Relaxed point defects in CuHg2BSe4 (I-4)

Each is one defect in a periodic cell, named by the atoms that it adds and removes. Nearby atoms may have rearranged, and its site needn't be the most stable one. Unless it was free, the lattice is the bulk crystal's, which may come from another functional.

One interstitial P atom (B6Cu6Hg12PSe24, charge -2, atomic moments summing to 0.7 μB), loosely relaxed in r2SCAN:
49
Lattice="2.8876 -8.6628 -5.3831 2.8876 8.6628 -5.3831 8.6628 -2.8876 5.3831" pbc="T T T"
Se 7.433 -1.12 -9.048
Hg 5.491 -3.319 -8.103
Hg 5.971 2.611 -8.136
B 8.746 -0.007 -7.964
Se 4.368 4.493 -7.162
Se 4.048 -1.257 -6.949
Se 9.711 -1.314 -6.721
Se 7.696 1.24 -6.716
Cu 3.258 -3.038 -5.629
Hg 5.802 -5.905 -5.338
Cu 8.508 -2.843 -5.331
Hg 11.522 -0.076 -5.34
Hg 5.624 0.092 -5.282
Cu 2.877 8.366 -5.193
Se 12.788 -1.921 -3.973
Se 10.382 1.834 -3.99
Se 4.307 2.049 -4.032
Se 6.965 3.866 -3.963
Se 4.604 -3.985 -3.937
Se 7.025 -1.683 -3.876
Se 7.142 -7.645 -3.837
Se 10 -3.845 -3.68
Hg 2.806 0.002 -2.997
B 5.796 -2.835 -2.67
B 5.665 2.881 -2.703
B 11.503 -2.848 -2.646
Hg 8.692 -5.897 -2.497
Hg 8.751 0.115 -2.523
Hg 8.538 5.368 -2.241
Se 4.677 -1.525 -1.526
Se 6.831 -4.088 -1.399
Se 10.679 -1.467 -1.352
Se 6.694 1.601 -1.421
Se 4.656 4.167 -1.421
Se 10.555 -7.544 -1.335
Se 1.076 1.422 -1.305
Hg 8.303 3.299 -0.154
Hg 8.667 -2.642 -0.081
P 10.724 3.258 -0.054
Cu 5.829 -5.734 0.048
Cu 11.507 0.985 -0.042
Hg 2.965 -2.719 0.095
Cu 5.804 -0.157 0.099
Se 10.165 -4.803 0.938
Se 9.518 0.812 1.414
Se 7.196 -1.331 1.679
B 9.121 -5.866 2.31
B 8.578 -0.275 2.828
Se 8.264 -4.383 3.358

One interstitial P atom (B6Cu6Hg12PSe24, atomic moments summing to 0.8 μB), loosely relaxed in r2SCAN:
49
Lattice="2.8876 -8.6628 -5.3831 2.8876 8.6628 -5.3831 8.6628 -2.8876 5.3831" pbc="T T T"
Se 7.382 -1.033 -9.314
Hg 5.554 2.896 -8.134
Hg 5.781 -2.82 -7.994
Se 9.772 -1.317 -6.853
Se 7.712 1.401 -6.903
Se 3.899 4.604 -6.855
Se 7.55 -4.399 -6.73
Se 4.061 -1.255 -6.713
Hg 5.847 0.392 -5.359
Hg 5.715 -5.787 -5.301
Cu 8.768 -2.856 -5.296
Hg 11.473 -0.104 -5.182
Cu 8.279 2.123 -4.687
Se 6.615 -2.031 -4.301
Se 7.1 -7.609 -3.946
Se 4.279 -4.034 -3.882
Se 12.871 -1.931 -3.911
Se 4.399 2.001 -3.893
Se 6.986 4.014 -3.904
Se 10.221 -3.928 -3.706
Hg 8.713 -1.335 -3.015
B 5.822 -8.673 -2.68
B 5.624 -2.91 -2.73
Hg 2.924 0.146 -2.695
B 11.638 -2.931 -2.557
Se 8.458 1.191 -2.553
B 5.705 3.027 -2.598
Hg 8.512 -5.818 -2.407
Se 4.709 -1.519 -1.493
Se 10.455 -7.384 -1.39
Se 6.656 -4.121 -1.443
Se 1.024 1.657 -1.45
P 6.622 1.795 -1.399
Se 10.418 4.125 -1.435
Se 10.648 -1.641 -1.31
Cu 5.864 0.142 -0.122
Cu 11.51 -5.731 -0.005
Hg 8.519 -2.885 -0.01
Hg 2.912 -2.826 -0.043
Cu 11.48 0.174 0.021
Hg 8.259 2.826 0.147
Se 7.783 -6.419 0.982
Se 7.362 -0.974 1.424
Se 10.06 -4.495 1.487
Se 9.903 1.202 1.475
B 8.731 -5.604 2.643
Hg 5.895 -2.903 2.684
B 8.663 0.094 2.706
Cu 8.669 -2.948 5.301

One interstitial S atom (B6Cu6Hg12SSe24, charge -2), loosely relaxed in r2SCAN:
49
Lattice="2.8876 -8.6628 -5.3831 2.8876 8.6628 -5.3831 8.6628 -2.8876 5.3831" pbc="T T T"
Se 7.544 -0.755 -9.138
Hg 5.865 -3.345 -8.094
Hg 5.751 3.018 -7.952
Se 3.978 -1.277 -6.839
Se 7.672 1.418 -6.775
Se 3.91 4.563 -6.829
Se 9.733 -1.222 -6.675
Cu 3.112 -3.006 -5.491
Hg 5.803 0.017 -5.511
Hg 5.676 -6.005 -5.323
Cu 8.634 -2.872 -5.306
Cu 2.928 2.89 -5.301
Hg 5.541 6.047 -5.311
Se 6.849 3.911 -4.058
Se 10.304 1.779 -4.047
Se 4.597 -3.983 -3.918
Se 10.298 -3.897 -3.929
Se 7.056 -1.767 -3.911
Se 4.471 1.765 -3.884
Se 7.275 -7.507 -3.807
Se 12.919 -1.837 -3.822
Hg 8.859 -5.707 -2.708
Hg 2.83 -0.116 -2.749
Hg 8.785 -0.038 -2.688
B 5.737 2.86 -2.666
B 5.957 -8.524 -2.559
B 5.834 -2.865 -2.648
B 11.569 -2.868 -2.638
Se 10.428 4.415 -2.174
Se 6.88 1.601 -1.477
Se 10.591 -7.507 -1.437
Se 6.887 -4.148 -1.424
Se 4.716 -1.613 -1.433
Se 10.535 -1.594 -1.391
Se 0.994 1.344 -1.363
Se 4.739 4.073 -1.306
Hg 8.694 2.936 -0.249
Cu 11.211 5.553 -0.13
Hg 8.819 -8.747 0.044
Cu 5.822 0.007 -0.014
Cu 5.801 -5.674 0.086
Hg 8.728 -2.932 0.066
S 10.909 3.502 0.637
Se 10.093 -4.879 1.27
Se 9.705 0.678 1.383
Se 7.268 -1.199 1.46
Hg 5.312 -2.746 2.331
B 8.684 -5.762 2.536
B 8.635 -0.259 2.744

One interstitial S atom (B6Cu6Hg12SSe24), loosely relaxed in r2SCAN:
49
Lattice="2.8876 -8.6628 -5.3831 2.8876 8.6628 -5.3831 8.6628 -2.8876 5.3831" pbc="T T T"
Se 7.349 -1.024 -9.268
Hg 5.725 -2.819 -7.959
B 8.616 0.04 -8.005
Hg 5.569 2.83 -7.94
Se 7.473 -4.361 -6.78
Se 9.694 -1.253 -6.779
Se 7.607 1.357 -6.776
Se 3.919 4.614 -6.773
Se 3.98 -1.293 -6.748
Hg 5.683 -5.745 -5.333
Cu 8.755 -2.883 -5.285
Hg 11.584 -0.053 -5.318
Hg 5.787 0.209 -5.281
Hg 5.788 5.776 -5.221
Se 6.699 -2.083 -4.206
Se 10.322 -4.054 -3.952
Se 10.436 1.945 -4.01
Se 7.001 -7.607 -3.922
Se 12.858 -1.906 -3.915
Se 4.383 1.924 -3.902
Se 4.268 -4.085 -3.831
Se 7.015 3.938 -3.847
Hg 8.582 -0.983 -2.889
Hg 8.625 -5.812 -2.769
B 5.612 -2.973 -2.689
B 11.588 -2.993 -2.665
Hg 2.895 0.038 -2.71
B 5.593 2.945 -2.54
Se 8.406 1.501 -2.331
Se 10.555 4.347 -1.561
Se 10.447 -7.37 -1.457
Se 6.805 -4.162 -1.496
Se 4.657 -1.623 -1.453
Se 1.036 1.627 -1.465
Se 10.57 -1.737 -1.417
S 6.389 1.898 -1.205
Cu 11.502 0.018 -0.098
Cu 5.699 0.055 -0.122
Cu 11.532 -5.822 -0.007
Cu 5.825 -5.706 0.03
Cu 0.059 0.019 0.006
Hg 8.551 -2.892 0.077
Hg 9.054 2.94 0.071
Se 10.033 -4.618 1.423
Se 7.319 -0.97 1.388
Se 9.996 1.019 1.504
Hg 5.69 -2.798 2.58
B 8.75 -5.649 2.663
B 8.632 0.032 2.706

One interstitial Al atom (AlB6Cu6Hg12Se24, charge +3), loosely relaxed in r2SCAN:
49
Lattice="2.8876 -8.6628 -5.3831 2.8876 8.6628 -5.3831 8.6628 -2.8876 5.3831" pbc="T T T"
Cu 5.764 0.008 -10.71
Hg 6.255 -3.039 -8.091
B 8.612 -0.098 -8.045
Se 4.054 -1.247 -6.854
Se 7.563 1.27 -6.907
Se 9.677 -1.405 -6.833
Se 3.942 4.524 -6.841
Cu 8.615 2.843 -5.454
Cu 8.652 -3.025 -5.377
Hg 5.637 -5.886 -5.303
Cu 2.906 3.022 -5.35
Hg 11.209 -0.155 -5.113
Hg 6.021 0.106 -5.135
Se 7.027 -7.781 -3.966
Se 4.431 1.831 -3.955
Se 4.481 7.551 -3.99
Se 4.521 -3.937 -3.945
Se 7.142 -1.896 -3.914
Se 12.871 -1.769 -3.933
Se 10.212 1.899 -3.926
Se 7.028 3.892 -3.93
Se 10.323 -4.025 -3.799
Hg 2.836 0.008 -2.782
Al 11.486 -5.776 -2.714
Hg 2.852 -5.671 -2.748
B 5.76 -2.832 -2.678
B 11.612 -2.796 -2.658
Hg 8.693 -0.019 -2.679
B 5.753 2.824 -2.683
Hg 7.792 -5.893 -2.461
Se 10.352 -7.45 -1.477
Se 4.672 -1.534 -1.516
Se 1.045 1.532 -1.455
Se 6.787 1.486 -1.461
Se 10.577 4.286 -1.531
Se 10.549 -1.506 -1.434
Se 4.735 3.962 -1.306
Se 6.753 -3.963 -1.245
Hg 8.612 3.024 -0.572
Cu 11.577 -5.846 -0.086
Hg 2.967 -2.93 -0.068
Hg 8.891 -2.864 0.044
Cu 5.81 -0.118 0.029
Se 10.017 -4.779 1.407
Se 7.417 -1.132 1.426
Se 9.857 1.175 1.544
Hg 5.726 -2.874 2.548
B 8.697 -5.754 2.676
B 8.632 -0.082 2.741

One interstitial Al atom (AlB6Cu6Hg12Se24, charge +1), relaxed in r2SCAN:
49
Lattice="2.8876 -8.6628 -5.3831 2.8876 8.6628 -5.3831 8.6628 -2.8876 5.3831" pbc="T T T"
Se 7.346 -0.913 -9.365
Hg 5.838 -2.725 -8.108
Hg 5.779 2.922 -7.963
Se 9.711 -1.128 -6.93
Se 3.928 -1.24 -6.832
Se 7.571 1.356 -6.779
Se 3.986 4.436 -6.757
Hg 5.72 -5.58 -5.555
Cu 8.712 -2.818 -5.457
Cu 14.329 -2.837 -5.435
Hg 5.705 0.043 -5.351
Cu 2.929 -2.828 -5.329
Cu 2.852 2.892 -5.319
Hg 5.752 5.851 -5.271
Se 6.684 3.611 -4.241
Se 10.262 -3.844 -3.969
Se 7.055 -1.814 -3.983
Se 7.032 -7.47 -3.927
Se 4.481 -3.928 -3.901
Se 12.839 -1.783 -3.896
Se 10.231 1.768 -3.866
Se 4.282 1.69 -3.838
Hg 8.9 4.975 -3.169
B 5.692 -8.502 -2.687
Hg 8.733 -5.621 -2.668
B 5.794 -2.865 -2.686
B 11.538 -2.823 -2.658
Hg 8.629 -0.085 -2.678
Hg 2.624 -0.01 -2.749
B 5.638 2.806 -2.71
B 11.565 2.772 -2.601
Se 4.669 -1.608 -1.477
Se 6.793 1.602 -1.5
Se 4.748 4.235 -1.507
Se 10.472 -7.231 -1.429
Se 6.838 -4.163 -1.448
Se 10.454 -1.592 -1.389
Se 0.954 1.732 -1.415
Se 10.554 4.018 -1.346
Cu 5.619 0.074 -0.094
Hg 8.731 -8.625 0.045
Hg 8.538 2.881 0.036
Cu 5.865 -5.734 0.083
Hg 8.637 -2.937 0.059
Se 7.612 -0.702 1.267
Se 9.897 -4.802 1.485
Se 10.052 1.247 1.503
Al 5.349 -1.351 1.856
B 8.733 0.242 2.73

One interstitial Al atom (AlB6Cu6Hg12Se24, charge +2, atomic moments summing to 0.6 μB), loosely relaxed in r2SCAN:
49
Lattice="2.8876 -8.6628 -5.3831 2.8876 8.6628 -5.3831 8.6628 -2.8876 5.3831" pbc="T T T"
Se 7.283 -0.938 -9.297
Hg 5.76 -2.798 -8.051
B 8.558 0.134 -8.041
Hg 5.771 2.922 -8.001
Se 9.705 -1.174 -6.92
Se 3.922 -1.242 -6.828
Se 7.556 1.365 -6.773
Se 3.979 4.466 -6.773
Hg 5.71 -5.566 -5.535
Cu 2.917 -2.864 -5.36
Cu 8.694 -2.835 -5.432
Cu 14.346 -2.821 -5.401
Hg 5.708 0.02 -5.348
Cu 2.877 2.898 -5.333
Se 6.712 3.739 -4.21
Se 10.26 -3.852 -3.964
Se 7.064 -1.811 -3.966
Se 7.018 -7.52 -3.927
Se 4.476 -3.915 -3.888
Se 12.83 -1.773 -3.891
Se 10.262 1.797 -3.886
Se 4.337 1.738 -3.848
Hg 8.852 4.925 -3.144
Hg 8.73 -5.657 -2.705
B 5.807 -2.864 -2.677
B 11.533 -2.822 -2.658
Hg 2.695 0.035 -2.699
Hg 8.639 -0.049 -2.708
B 5.663 2.839 -2.689
B 11.587 2.825 -2.632
Se 6.837 -4.184 -1.457
Se 4.703 -1.578 -1.457
Se 6.844 1.648 -1.499
Se 4.738 4.239 -1.489
Se 10.463 -7.267 -1.447
Se 10.465 -1.556 -1.411
Se 0.979 1.7 -1.41
Se 10.554 4.091 -1.389
Hg 8.729 -3.007 -0.056
Cu 5.738 0.093 -0.094
Hg 8.729 -8.635 0.025
Hg 2.787 -2.7 0.02
Cu 5.838 -5.733 0.088
Hg 8.588 2.905 0.077
Se 7.536 -0.883 1.35
Se 9.966 -4.763 1.494
Se 10.008 1.167 1.487
Al 5.2 -1.317 1.803
B 8.698 0.172 2.731

One interstitial Cl atom (B6ClCu6Hg12Se24, charge -1), relaxed in r2SCAN:
49
Lattice="2.8876 -8.6628 -5.3831 2.8876 8.6628 -5.3831 8.6628 -2.8876 5.3831" pbc="T T T"
Se 7.41 -0.849 -9.27
Hg 5.886 -2.628 -8.058
B 8.555 0.243 -7.89
Se 3.963 -1.172 -6.811
Se 7.401 1.57 -6.85
Se 4.033 4.493 -6.755
Se 9.233 -0.756 -6.225
Cu 8.786 -2.937 -5.483
Hg 5.805 -5.745 -5.367
Hg 5.843 0.039 -5.293
Cu 8.777 2.848 -5.25
Se 6.699 3.675 -4.191
Se 4.483 -3.873 -3.982
Se 10.352 -3.899 -4.001
Se 12.808 -1.735 -4.01
Se 7.056 -1.883 -3.906
Se 4.306 1.706 -3.882
Se 10.406 1.719 -3.926
Se 7.057 -7.458 -3.766
Hg 8.727 4.467 -2.857
Hg 2.783 -5.632 -2.814
Hg 8.642 -5.504 -2.755
B 5.728 -2.841 -2.659
B 11.589 -2.785 -2.689
Hg 2.747 -0.078 -2.689
Hg 8.687 -0.004 -2.716
B 5.625 2.803 -2.68
B 11.607 2.792 -2.633
Se 10.554 -7.287 -1.611
Se 4.697 -1.516 -1.462
Se 6.709 1.535 -1.479
Se 1.079 1.69 -1.487
Se 4.715 4.199 -1.466
Se 6.772 -4.129 -1.376
Se 10.442 -1.651 -1.439
Se 10.656 4.069 -1.322
Hg 8.799 -8.845 -0.548
Cu 11.557 -5.744 -0.083
Cu 11.538 -0.029 -0.052
Cu 11.538 -11.435 -0.008
Hg 8.562 2.694 0.01
Hg 2.924 -2.686 0.1
Hg 8.533 -2.957 0.266
Cu 5.66 -0.155 0.312
Se 7.919 -0.585 0.959
Se 9.957 -4.807 1.44
Se 10.251 1.297 1.507
Cl 5.156 -1.84 2.086
B 8.877 0.166 2.588

One interstitial Cl atom (B6ClCu6Hg12Se24, charge +1), relaxed in r2SCAN:
49
Lattice="2.8876 -8.6628 -5.3831 2.8876 8.6628 -5.3831 8.6628 -2.8876 5.3831" pbc="T T T"
Se 7.347 -0.99 -9.256
Hg 5.723 -2.791 -8.006
B 8.595 0.075 -7.973
Hg 5.534 2.889 -7.912
Se 7.489 -4.333 -6.813
Se 7.574 1.386 -6.767
Se 3.98 -1.325 -6.743
Se 9.646 -1.232 -6.736
Se 3.897 4.655 -6.725
Hg 5.74 -5.703 -5.372
Cu 2.898 -2.963 -5.361
Hg 11.612 -0.132 -5.365
Cu 2.937 -8.597 -5.343
Cu 8.749 -2.91 -5.26
Hg 5.773 0.176 -5.325
Hg 5.786 5.818 -5.212
Se 6.668 -2.095 -4.212
Se 10.345 -4.087 -3.989
Se 4.393 1.961 -3.985
Se 10.496 2.064 -4.021
Se 6.989 -7.586 -3.881
Se 12.866 -1.896 -3.869
Se 4.296 -4.114 -3.824
Se 7.027 3.958 -3.824
Hg 8.614 -1.061 -2.97
Hg 8.63 -5.771 -2.789
B 5.602 -2.972 -2.676
B 11.596 -3.027 -2.663
Hg 2.905 0.162 -2.69
Se 8.694 1.498 -2.61
B 5.566 2.985 -2.613
Se 6.803 -4.148 -1.488
Se 4.609 -1.599 -1.489
Se 10.552 4.414 -1.54
Se 10.421 -7.359 -1.433
Se 10.573 -1.757 -1.43
Se 1.047 1.657 -1.424
Cl 6.184 1.767 -1.341
Cu 11.454 0.039 -0.113
Cu 5.772 -5.673 0.007
Hg 8.627 -2.967 0.02
Hg 9.074 2.881 -0.037
Cu 5.468 -0.425 0.342
Se 7.429 -1.036 1.41
Se 10.088 -4.614 1.459
Se 9.983 1.029 1.52
Hg 5.663 -2.712 2.597
B 8.792 -5.561 2.733
B 8.632 0.047 2.746

One interstitial Cl atom (B6ClCu6Hg12Se24, atomic moments summing to 0.8 μB), loosely relaxed in r2SCAN:
49
Lattice="2.8876 -8.6628 -5.3831 2.8876 8.6628 -5.3831 8.6628 -2.8876 5.3831" pbc="T T T"
Se 7.388 -0.876 -9.297
Hg 5.894 -2.623 -7.992
B 8.596 0.179 -7.948
Se 3.944 -1.2 -6.814
Se 7.487 1.476 -6.813
Se 4.027 4.463 -6.781
Se 9.373 -1.035 -6.511
Hg 5.711 -5.777 -5.371
Cu 8.593 -2.953 -5.367
Hg 5.801 0.03 -5.312
Cu 8.737 2.868 -5.259
Se 6.693 3.769 -4.167
Se 4.473 -3.883 -3.961
Se 10.313 -3.879 -3.994
Se 12.839 -1.746 -3.964
Se 7.047 -1.83 -3.883
Se 4.309 1.735 -3.905
Se 10.331 1.737 -3.898
Se 7.033 -7.474 -3.837
Hg 8.722 4.489 -2.855
Hg 8.642 -5.573 -2.789
Hg 2.872 -5.691 -2.729
B 5.727 -2.844 -2.653
B 11.584 -2.8 -2.694
Hg 2.728 -0.035 -2.719
B 5.605 2.833 -2.686
Hg 8.655 0.001 -2.629
B 11.611 2.795 -2.641
Se 10.49 -7.301 -1.6
Se 4.705 -1.504 -1.465
Se 6.699 1.593 -1.468
Se 1.008 1.68 -1.521
Se 4.647 4.184 -1.456
Se 6.764 -4.152 -1.405
Se 10.464 -1.636 -1.446
Se 10.652 4.065 -1.33
Hg 8.734 -8.732 -0.24
Cu 11.55 -5.79 -0.091
Cu 11.523 -11.45 -0.015
Hg 2.876 -2.652 -0.001
Cu 11.51 0 -0.029
Hg 8.554 2.771 0.041
Hg 8.561 -2.991 0.17
Cu 5.751 -0.211 0.314
Se 8.048 -0.54 0.824
Se 9.955 -4.803 1.435
Se 10.226 1.329 1.539
Cl 5.608 -1.653 2.156
B 8.833 0.193 2.587

One interstitial N atom (B6Cu6Hg12NSe24, charge -3), loosely relaxed in r2SCAN:
49
Lattice="2.8876 -8.6628 -5.3831 2.8876 8.6628 -5.3831 8.6628 -2.8876 5.3831" pbc="T T T"
Cu 5.688 -0.134 -10.474
Se 7.54 -0.921 -9.142
Hg 5.3 -2.62 -8.616
Hg 5.749 2.924 -8.024
Se 3.894 4.577 -6.79
Se 9.644 -1.199 -6.693
Se 3.681 -1.134 -6.735
Se 7.621 1.37 -6.748
Hg 5.768 -0.1 -5.475
Cu 2.944 -2.951 -5.368
Cu 8.479 -2.972 -5.425
Hg 5.978 -5.694 -5.337
Hg 11.367 0.079 -5.206
Se 6.878 3.913 -4.078
Se 10.26 -3.843 -4.044
Se 4.405 1.79 -4.025
Se 4.499 -3.951 -3.885
Se 7.037 -1.805 -3.914
Se 7.252 -7.434 -3.76
Se 12.76 -1.776 -3.821
Se 10.19 1.953 -3.834
Hg 9.739 -6.325 -3.255
Hg 8.232 5.787 -2.857
B 11.353 -2.778 -2.654
Hg 2.931 -0.046 -2.686
B 5.585 2.924 -2.745
B 5.901 -8.49 -2.59
B 5.792 -2.882 -2.639
Hg 8.377 0.191 -2.355
Se 4.503 4.321 -1.692
Se 10.601 4.475 -1.703
Se 6.921 -4.244 -1.633
Se 10.283 -1.464 -1.451
Se 4.798 -1.566 -1.383
Se 6.654 1.891 -1.396
Se 1.193 1.345 -1.153
Se 10.612 -7.707 -1.145
Hg 9.31 3.008 -0.179
Cu 5.848 -5.616 -0.019
Hg 8.51 -2.947 -0.033
Hg 2.788 -2.681 -0.015
Cu 11.485 -0.003 -0.012
Cu 5.901 0.065 0.098
N 8.476 1.308 0.742
Se 10.008 -4.713 1.383
Se 7.269 -1.289 1.67
Se 9.84 0.567 1.753
B 8.705 -5.669 2.672
B 8.669 -0.44 3.019

One interstitial N atom (B6Cu6Hg12NSe24, charge -1), loosely relaxed in r2SCAN:
49
Lattice="2.8876 -8.6628 -5.3831 2.8876 8.6628 -5.3831 8.6628 -2.8876 5.3831" pbc="T T T"
Cu 5.807 0.015 -10.708
Se 7.403 -1.033 -9.311
B 8.669 0.017 -8.046
Hg 5.647 2.816 -7.952
Hg 5.853 -2.764 -7.846
Se 9.759 -1.285 -6.85
Se 7.485 -4.471 -6.759
Se 3.998 -1.278 -6.776
Se 7.649 1.32 -6.796
Se 3.944 4.592 -6.792
Cu 8.794 -2.961 -5.443
Hg 5.624 -5.767 -5.345
Hg 11.469 0.048 -5.296
Hg 5.857 5.747 -5.281
Hg 5.871 0.127 -5.248
Se 6.922 -2.052 -4.116
Se 7.034 -7.574 -3.962
Se 10.33 -4.036 -3.968
Se 4.371 1.882 -4.007
Se 12.827 -1.854 -3.934
Se 10.324 1.869 -3.87
Se 7.03 3.911 -3.88
Se 4.321 -4.017 -3.848
Hg 8.685 -5.837 -2.756
Hg 2.923 -0.02 -2.815
B 5.697 -2.951 -2.704
B 11.594 -2.961 -2.685
Hg 8.505 -0.703 -2.542
B 5.54 2.729 -2.472
Se 7.956 1.69 -1.944
Se 6.826 -4.215 -1.507
Se 4.746 -1.583 -1.457
Se 1.026 1.561 -1.478
N 6.157 1.848 -1.548
Se 10.554 4.305 -1.51
Se 10.479 -7.403 -1.437
Se 10.555 -1.759 -1.387
Cu 5.6 0.405 -0.396
Cu 11.469 0.048 -0.12
Cu 11.542 -5.803 -0.027
Cu 5.84 -5.739 0.07
Hg 8.461 -2.879 0.124
Hg 9.028 2.874 0.189
Se 7.301 -0.871 1.344
Se 9.97 -4.662 1.394
Se 10.086 1.017 1.599
Hg 5.784 -2.854 2.482
B 8.714 -5.687 2.673
B 8.661 -0.001 2.697

One interstitial N atom (B6Cu6Hg12NSe24, charge +1), loosely relaxed in r2SCAN:
49
Lattice="2.8876 -8.6628 -5.3831 2.8876 8.6628 -5.3831 8.6628 -2.8876 5.3831" pbc="T T T"
Se 7.322 -1.01 -9.289
B 8.634 0.036 -8.053
Hg 5.869 -2.821 -7.822
Se 3.984 -1.314 -6.781
Se 9.665 -1.259 -6.803
Se 7.578 1.327 -6.842
Se 3.892 4.515 -6.815
Hg 5.793 -5.799 -5.384
Cu 2.888 -2.946 -5.373
Cu 8.647 -2.929 -5.396
Cu 14.375 -2.911 -5.382
Cu 8.624 2.905 -5.389
Hg 5.857 0.022 -5.3
Hg 11.494 0.007 -5.337
Se 6.97 4.083 -4.157
Se 4.395 1.867 -4.08
Se 10.286 -3.949 -3.952
Se 7.074 -7.617 -3.911
Se 4.513 -3.948 -3.945
Se 7.133 -1.816 -3.905
Se 12.837 -1.815 -3.906
Se 10.16 1.817 -3.904
Hg 8.696 -5.779 -2.754
Hg 2.793 0.098 -2.808
B 5.744 2.947 -2.849
Hg 8.45 5.79 -2.759
Hg 2.86 -5.723 -2.682
B 5.805 -2.861 -2.697
B 11.612 -2.925 -2.663
B 11.495 2.872 -2.684
Hg 8.882 -0.17 -2.555
N 6.664 1.974 -2.412
Se 4.708 -1.518 -1.552
Se 6.818 -4.202 -1.492
Se 4.731 4.146 -1.462
Se 10.431 4.24 -1.534
Se 10.453 -7.397 -1.43
Se 1.04 1.588 -1.392
Se 10.545 -1.785 -1.342
Se 7.201 1.234 -0.938
Hg 2.787 -2.67 -0.1
Cu 11.421 0.019 -0.079
Hg 8.599 -3.064 0.026
Cu 5.712 -0.289 0.19
Hg 9.077 3.046 0.312
Se 9.953 -4.781 1.472
Se 7.43 -1.184 1.526
Se 10.015 1 1.573
B 8.651 -0.014 2.763

One interstitial N atom (B6Cu6Hg12NSe24, charge -2, atomic moments summing to 0.7 μB), loosely relaxed in r2SCAN:
49
Lattice="2.8876 -8.6628 -5.3831 2.8876 8.6628 -5.3831 8.6628 -2.8876 5.3831" pbc="T T T"
Cu 5.751 0.001 -10.562
Se 7.376 -1.05 -9.189
Hg 5.564 -2.875 -8.068
B 8.654 0.056 -7.988
Hg 5.724 2.935 -8.038
Se 3.778 -1.178 -6.808
Se 7.59 1.332 -6.775
Se 3.863 4.586 -6.777
Se 9.627 -1.248 -6.732
Cu 2.935 -2.929 -5.404
Hg 5.727 -0.021 -5.402
Cu 8.528 -2.9 -5.347
Hg 5.908 -5.739 -5.23
Hg 11.335 0.054 -5.216
Se 10.263 -3.842 -4.023
Se 4.376 1.852 -4.005
Se 6.926 3.92 -4.038
Se 4.473 -3.934 -3.893
Se 6.988 -1.804 -3.928
Se 12.766 -1.768 -3.865
Se 10.193 1.957 -3.862
Se 7.132 -7.596 -3.824
Hg 9.508 -6.261 -3.189
Hg 8.345 5.821 -2.842
B 11.41 -2.791 -2.671
Hg 2.937 -0.073 -2.734
B 5.638 2.894 -2.735
B 5.78 -2.893 -2.636
Hg 8.431 0.118 -2.492
Se 6.913 -4.27 -1.659
Se 10.632 4.487 -1.678
Se 10.334 -1.522 -1.454
Se 4.636 4.211 -1.503
Se 4.785 -1.572 -1.39
Se 6.71 1.795 -1.436
Se 10.589 -7.662 -1.173
Se 1.226 1.432 -1.249
Hg 9.196 3.148 -0.256
Cu 5.825 -5.65 -0.059
Hg 8.507 -2.983 -0.071
Hg 2.844 -2.761 -0.029
Cu 11.432 0.025 -0.024
Cu 5.911 0.044 0.073
N 8.432 1.541 0.834
Se 9.996 -4.725 1.373
Se 7.363 -1.214 1.601
Se 9.85 0.795 1.686
B 8.705 -5.68 2.665
B 8.698 -0.309 2.981

One interstitial N atom (B6Cu6Hg12NSe24, atomic moments summing to 0.8 μB), loosely relaxed in r2SCAN:
49
Lattice="2.8876 -8.6628 -5.3831 2.8876 8.6628 -5.3831 8.6628 -2.8876 5.3831" pbc="T T T"
Se 7.405 -1.042 -9.34
B 8.666 0.007 -8.061
Hg 5.874 -2.818 -7.966
Hg 5.682 2.836 -7.994
Se 4.056 -1.321 -6.806
Se 9.74 -1.28 -6.845
Se 7.643 1.323 -6.819
Se 3.949 4.567 -6.813
Se 7.496 -4.483 -6.735
Cu 2.933 -8.643 -5.369
Cu 8.744 -2.926 -5.41
Hg 5.603 -5.777 -5.329
Hg 11.475 0.012 -5.283
Hg 5.861 0.095 -5.289
Cu 8.687 2.925 -5.317
Hg 5.825 5.717 -5.286
Se 7.039 -7.575 -3.969
Se 6.982 -1.961 -4.02
Se 4.38 1.88 -4.002
Se 4.356 -3.972 -3.869
Se 10.297 -4.001 -3.931
Se 12.846 -1.859 -3.937
Se 10.31 1.864 -3.891
Se 7.017 3.918 -3.861
Hg 2.911 -0.028 -2.833
Hg 8.681 -5.844 -2.7
B 11.633 -2.97 -2.675
B 5.718 -2.929 -2.685
B 5.543 2.775 -2.506
Hg 8.628 -0.715 -2.404
Se 7.961 1.708 -1.961
N 6.157 1.792 -1.642
Se 6.819 -4.219 -1.492
Se 1.04 1.572 -1.507
Se 10.547 4.301 -1.525
Se 10.474 -7.403 -1.42
Se 4.71 -1.613 -1.444
Se 10.612 -1.847 -1.295
Cu 5.536 0.417 -0.472
Cu 11.472 0.045 -0.127
Cu 11.553 -5.779 -0.043
Hg 8.397 -2.914 0.199
Hg 9.032 2.997 0.239
Se 9.968 -4.679 1.39
Se 7.279 -0.857 1.356
Se 10.049 1.023 1.543
Hg 5.751 -2.823 2.529
B 8.707 -5.708 2.671
B 8.644 0.013 2.697
